Relaxed point defects in CuSe (Pbca)

Each is one defect in a periodic cell, named by the atoms that it adds and removes. Nearby atoms may have rearranged, and its site needn't be the most stable one. Unless it was free, the lattice is the bulk crystal's, which may come from another functional.

One Cu vacancy (Cu31Se32, charge -1), relaxed in r2SCAN+rVV10:
63
Lattice="11.1419 0 0 5.571 -7.0022 -7.2607 5.571 7.0022 -7.2607" pbc="T T T"
Se 11.922 0.595 -13.799
Se 17.496 0.568 -13.743
Cu 19.7 -0.831 -13.559
Cu 14.127 -0.79 -13.464
Cu 11.712 -0.935 -11.945
Cu 16.87 -0.727 -11.774
Se 9.121 0.559 -11.673
Se 14.713 0.607 -11.543
Se 11.908 -4.123 -10.159
Se 17.502 -4.081 -10.161
Se 11.905 2.888 -10.161
Se 17.531 2.94 -10.166
Se 13.143 -0.586 -10.067
Se 18.709 -0.57 -10.135
Cu 10.945 0.689 -10.077
Cu 14.093 -2.76 -9.966
Cu 8.574 4.25 -9.987
Cu 8.584 -2.706 -9.863
Cu 16.466 0.862 -9.819
Cu 14.283 4.337 -9.764
Cu 11.425 -2.663 -8.307
Cu 17.073 -2.641 -8.28
Cu 11.395 4.265 -8.252
Cu 8.091 0.818 -8.233
Cu 16.684 4.198 -8.223
Se 9.195 -4.117 -7.997
Se 14.727 -4.083 -8.029
Se 15.943 -0.59 -7.997
Se 10.381 -0.55 -8.036
Se 14.721 2.764 -8.001
Se 9.117 2.938 -8.02
Se 13.166 -2.855 -6.554
Se 7.614 -2.953 -6.49
Cu 14.067 -0.595 -6.482
Se 6.373 0.534 -6.48
Se 11.909 0.578 -6.502
Se 13.151 4.023 -6.55
Se 7.503 4.092 -6.533
Cu 5.386 -4.22 -6.365
Cu 11.079 -4.213 -6.345
Cu 8.627 -0.807 -6.315
Cu 5.311 2.659 -6.256
Cu 10.903 2.723 -6.311
Cu 13.661 -4.318 -4.68
Cu 8.145 2.693 -4.667
Cu 11.331 -0.74 -4.606
Cu 13.719 2.745 -4.578
Cu 8.186 -4.197 -4.467
Cu 5.795 -0.761 -4.505
Se 4.795 -2.933 -4.391
Se 10.365 -2.915 -4.393
Se 9.117 0.548 -4.358
Se 3.556 0.572 -4.415
Se 4.785 4.098 -4.394
Se 10.337 4.091 -4.392
Se 13.13 -0.589 -2.909
Se 7.56 -0.607 -2.832
Cu 5.195 0.814 -2.58
Cu 10.885 0.809 -2.628
Cu 2.558 0.758 -0.973
Cu 8.083 0.815 -0.953
Se 4.768 -0.617 -0.685
Se 10.326 -0.586 -0.741

One interstitial Cu atom (Cu33Se32, charge -1), relaxed in r2SCAN+rVV10:
65
Lattice="11.1419 0 0 5.571 -7.0022 -7.2607 5.571 7.0022 -7.2607" pbc="T T T"
Se 11.876 0.612 -13.806
Cu 15.723 -0.11 -13.741
Cu 19.831 -0.66 -13.423
Se 17.825 0.975 -13.421
Cu 13.619 -0.952 -12.811
Cu 17.409 -0.982 -12.034
Cu 11.226 -0.801 -11.897
Se 14.88 0.822 -11.764
Se 9.281 0.627 -11.43
Se 17.508 -4.087 -10.248
Se 13.065 -0.747 -10.206
Se 11.99 2.841 -10.175
Se 17.557 2.96 -10.164
Se 11.967 -4.068 -10.08
Se 18.796 -0.583 -10.041
Cu 16.593 0.759 -10.037
Cu 14.38 -2.71 -9.932
Cu 8.62 4.308 -9.863
Cu 8.48 -2.792 -9.848
Cu 11.113 0.659 -9.824
Cu 14.385 4.385 -9.81
Cu 13.548 0.902 -8.504
Cu 12.133 4.541 -8.481
Cu 16.851 -2.672 -8.385
Cu 16.773 4.26 -8.259
Cu 13.506 -6.106 -8.186
Se 9.238 -4.407 -8.204
Se 15.896 -0.518 -8.09
Se 14.702 -4.03 -7.969
Cu 8.152 0.657 -7.995
Se 9.056 2.815 -8
Se 14.752 2.892 -7.953
Cu 11.213 -2.922 -7.921
Se 10.303 -0.676 -7.916
Se 7.522 -2.974 -6.682
Se 11.918 0.71 -6.636
Cu 11.006 2.974 -6.629
Se 13.167 -2.769 -6.51
Cu 14.033 -0.591 -6.477
Se 6.297 0.481 -6.456
Se 7.454 3.978 -6.514
Cu 5.397 -4.173 -6.316
Se 13.138 4.251 -6.333
Cu 5.357 2.65 -6.222
Cu 10.358 -4.498 -6.071
Cu 8.611 -0.948 -6.109
Cu 11.33 -0.636 -4.714
Cu 13.759 -4.216 -4.623
Cu 8.087 -4.11 -4.641
Cu 8.043 2.66 -4.575
Cu 13.837 2.689 -4.639
Se 10.396 4.146 -4.491
Se 10.382 -2.795 -4.374
Cu 5.741 -0.706 -4.437
Se 3.516 0.516 -4.408
Se 9.149 0.588 -4.363
Se 4.784 -2.933 -4.347
Se 4.765 4.031 -4.308
Se 13.018 -0.562 -2.939
Se 7.471 -0.612 -2.698
Cu 10.907 0.794 -2.707
Cu 5.239 0.96 -2.389
Se 4.672 -1.061 -1.3
Se 10.292 -0.548 -0.764
Cu 2.613 0.397 -0.761

One interstitial Cu atom (Cu33Se32, charge -3), relaxed in r2SCAN+rVV10:
65
Lattice="11.1419 0 0 5.571 -7.0022 -7.2607 5.571 7.0022 -7.2607" pbc="T T T"
Cu 13.978 -0.524 -13.784
Se 17.467 0.569 -13.839
Se 11.852 0.674 -13.546
Cu 16.766 -0.621 -11.851
Cu 11.229 -0.706 -11.69
Se 9.032 0.431 -11.722
Se 14.657 0.614 -11.576
Se 15.871 -2.786 -11.538
Cu 13.708 2.869 -11.496
Se 18.505 -0.566 -10.193
Se 17.496 2.787 -10.227
Se 13.048 -0.585 -10.072
Se 17.598 -4.113 -9.995
Se 11.797 2.838 -10.019
Cu 14.119 -2.669 -9.831
Cu 8.657 -2.623 -9.784
Cu 16.267 0.798 -9.783
Cu 8.448 4.087 -9.831
Cu 10.596 0.848 -9.674
Se 9.314 -4.629 -8.553
Se 10.065 -1.136 -8.482
Cu 17.273 4.451 -8.521
Cu 11.835 -2.692 -8.418
Cu 13.659 0.768 -8.191
Cu 6.507 -2.658 -8.077
Cu 8.244 0.634 -8.096
Se 14.698 2.852 -8.078
Se 14.781 -4.11 -8.022
Se 9.211 2.795 -7.953
Cu 11.285 4.047 -7.955
Se 15.961 -0.683 -7.922
Se 10.381 6.238 -7.93
Cu 7.887 -4.567 -6.645
Cu 10.63 -4.275 -6.585
Se 6.322 0.685 -6.567
Cu 5.471 2.899 -6.575
Se 7.589 4.162 -6.581
Se 13.161 -2.984 -6.474
Se 11.934 0.521 -6.514
Se 13.188 4.054 -6.499
Cu 14.159 6.248 -6.514
Cu 5.347 -4.135 -6.29
Cu 9.479 -0.995 -6.173
Cu 14.091 -0.794 -6.245
Se 7.495 -2.349 -5.931
Cu 11.25 2.583 -5.723
Cu 11.58 -0.929 -4.687
Cu 8.288 2.894 -4.652
Cu 13.733 -4.385 -4.599
Se 10.322 -2.935 -4.588
Cu 5.709 -0.759 -4.617
Se 9.153 0.692 -4.452
Cu 13.764 2.762 -4.497
Se 4.813 4.045 -4.49
Se 4.667 -2.988 -4.256
Se 3.6 0.535 -4.345
Se 6.46 2.85 -3.067
Se 7.454 -0.55 -2.963
Se 13.1 -0.747 -2.873
Cu 10.745 0.891 -2.684
Cu 8.973 -2.41 -2.52
Cu 5.253 0.754 -2.55
Cu 1.74 0.976 -1.243
Se 10.124 -0.808 -1.118
Cu 7.991 0.902 -1.131

Cu in place of one Se atom (Cu33Se31, charge +1), relaxed in r2SCAN+rVV10:
64
Lattice="11.1419 0 0 5.571 -7.0022 -7.2607 5.571 7.0022 -7.2607" pbc="T T T"
Se 17.599 0.572 -13.792
Cu 12.368 0.789 -13.527
Cu 20.016 -0.921 -13.364
Cu 11.127 -0.792 -11.923
Cu 17.039 -0.8 -11.901
Se 14.516 0.586 -11.819
Se 9.133 0.645 -11.545
Se 12.998 -0.605 -10.25
Se 11.89 -4.15 -10.206
Se 17.476 -4.077 -10.175
Se 17.394 2.898 -10.237
Se 18.677 -0.586 -10.094
Se 11.889 2.904 -10.097
Cu 14.056 4.192 -10.08
Cu 16.313 0.806 -9.982
Cu 8.503 -2.757 -9.942
Cu 10.901 0.744 -9.862
Cu 13.993 -2.727 -9.797
Cu 8.408 4.217 -9.847
Cu 16.903 -2.645 -8.352
Cu 13.562 0.933 -8.442
Cu 17.104 4.473 -8.395
Cu 11.496 -2.705 -8.343
Se 15.86 -0.552 -8.075
Cu 8.156 0.736 -8.135
Se 14.741 2.973 -8.076
Cu 11.342 4.183 -8.135
Se 9.19 -4.102 -8.032
Se 14.826 -4.146 -7.951
Se 10.32 -0.641 -7.96
Se 9.169 2.887 -7.983
Se 16.329 6.607 -7.569
Se 7.509 -2.917 -6.622
Se 13.166 -2.893 -6.575
Cu 14.085 -0.666 -6.468
Se 11.9 0.507 -6.483
Se 6.325 0.579 -6.547
Se 7.594 4.068 -6.516
Se 13.182 4.107 -6.544
Cu 11.074 -4.269 -6.375
Cu 5.413 2.792 -6.442
Cu 8.752 6.132 -6.39
Cu 5.379 -4.012 -6.209
Cu 8.549 -0.81 -6.118
Cu 11.037 2.668 -6.146
Cu 7.798 -4.362 -4.791
Cu 13.607 2.675 -4.66
Cu 13.64 -4.238 -4.629
Cu 5.93 -0.821 -4.636
Cu 8.167 2.791 -4.55
Se 10.24 -2.954 -4.476
Cu 11.178 -0.752 -4.481
Se 3.478 0.532 -4.428
Se 4.715 4 -4.435
Se 10.297 4.127 -4.365
Se 9.149 0.617 -4.259
Se 4.708 -2.839 -4.242
Se 13.025 -0.627 -2.887
Se 7.597 -0.58 -2.789
Cu 5.207 0.728 -2.752
Cu 10.873 0.826 -2.409
Cu 2.817 0.764 -1.194
Se 4.9 -0.612 -0.769
Cu 8.438 0.613 -0.828
